Relaxed surfaces of MgRhTl (Cmcm)

Miller indices refer to the conventional cell with roughly a = 3.2 Å, b = 16.9 Å, c = 4.5 Å. A slab's termination, or an adsorbate's site, needn't be the most stable one. Unless it was free, the lattice is the bulk crystal's, which may come from another functional.

A (010) slab (2 Mg, 2 Rh and 2 Tl atoms), relaxed in RPBE:
6
Lattice="3.1617 0 0 0 4.4667 0 0 0 21.4752" pbc="T T F"
Tl 0 3.35 7.172
Mg 0 1.117 9.65
Rh 1.581 3.35 9.583
Mg 0 3.35 11.825
Rh 1.581 1.117 11.893
Tl 0 1.117 14.303

A (010) slab with CO added as an adsorbate (1 C, 4 Mg, 1 O, 4 Rh and 4 Tl atoms), relaxed in RPBE with the first 6 atoms held:
14
Lattice="3.1617 4.4667 0 -3.1617 4.4667 0 0 0 21.4752" pbc="T T F"
Tl 0 3.35 5.922
Tl 0 7.817 5.922
Rh -1.581 3.35 8.333
Rh 1.581 3.35 8.333
Mg 0 1.117 8.4
Mg 0 5.583 8.4
Mg 0 7.818 10.523
Mg 0 3.351 10.617
Rh -1.581 5.584 10.65
Rh 1.581 5.584 10.65
Tl 0 0.879 13.062
Tl 0 5.827 13.066
C 0 3.326 17.026
O 0 3.243 18.163

A (010) slab with CO added as an adsorbate (1 C, 4 Mg, 1 O, 4 Rh and 4 Tl atoms), relaxed in RPBE with the first 6 atoms held:
14
Lattice="3.1617 4.4667 0 -3.1617 4.4667 0 0 0 21.4752" pbc="T T F"
Tl 0 3.35 5.922
Tl 0 7.817 5.922
Rh -1.581 3.35 8.333
Rh 1.581 3.35 8.333
Mg 0 1.117 8.4
Mg 0 5.583 8.4
Mg 0.037 3.271 10.553
Mg -0.037 7.738 10.553
Rh -1.581 5.457 10.677
Rh 1.581 5.528 10.73
C 1.581 6.62 12.191
O -1.581 2.487 13.372
Tl 0.024 0.254 13.587
Tl -0.024 4.721 13.587
